Relaxed point defects in HfTmN2 (R-3m)

Each is one defect in a periodic cell, named by the atoms that it adds and removes. Nearby atoms may have rearranged, and its site needn't be the most stable one. Unless it was free, the lattice is the bulk crystal's, which may come from another functional.

One N vacancy (Hf15N29Tm15), relaxed in PBEsol:
59
Lattice="-4.8712 8.4373 0 8.1187 -0.9375 -5.3559 -8.1187 -0.9375 -5.3559" pbc="T T T"
N -1.622 -0.935 -9.462
N -3.248 1.878 -9.464
N -4.872 4.681 -9.461
Tm -0.001 0.046 -8.076
Tm -6.531 5.602 -8.075
Tm -3.206 5.602 -8.077
Tm -3.247 -0.004 -8.033
Tm -4.871 2.819 -8.028
Tm -1.628 2.81 -8.025
Tm 1.624 2.819 -8.022
Tm 0.003 5.622 -8.025
N -4.87 0.94 -6.611
N -1.621 0.93 -6.607
N 1.626 0.936 -6.603
N 4.869 0.941 -6.606
N -0.003 3.746 -6.603
N -6.496 3.753 -6.608
N -3.249 3.758 -6.607
N 3.252 3.75 -6.611
N -8.115 6.559 -6.602
N -1.627 6.567 -6.607
N 1.628 6.562 -6.604
Hf -8.118 -0.934 -5.354
Hf -4.877 -0.935 -5.358
Hf 4.876 -0.938 -5.358
Hf -6.497 1.867 -5.362
Hf -3.241 1.878 -5.361
Hf -0.002 1.864 -5.362
Hf 3.246 1.881 -5.357
Hf 6.492 1.869 -5.358
Hf -8.119 4.691 -5.351
Hf -1.627 4.692 -5.355
Hf 1.629 4.688 -5.36
Hf 4.865 4.685 -5.359
Hf -1.684 -0.901 -5.317
Hf 1.681 -0.902 -5.319
Hf -4.868 4.617 -5.318
N -6.498 -0.004 -4.104
N -3.242 -0.005 -4.102
N 0 0.001 -4.109
N 3.241 -0.003 -4.1
N -8.119 2.811 -4.102
N -4.874 2.82 -4.102
N -1.623 2.809 -4.105
N 1.625 2.812 -4.107
N -9.745 5.624 -4.101
N -6.493 5.626 -4.112
N -3.251 5.624 -4.108
N 0.003 5.626 -4.1
Tm -4.87 0.936 -2.683
Tm -1.62 0.939 -2.672
Tm 1.62 0.94 -2.673
Tm 0 3.745 -2.676
Tm -3.243 3.753 -2.671
Tm -4.872 6.561 -2.69
Tm -1.628 6.56 -2.671
N -3.251 7.502 -1.252
N -0.004 1.876 -1.248
N -1.62 4.683 -1.247
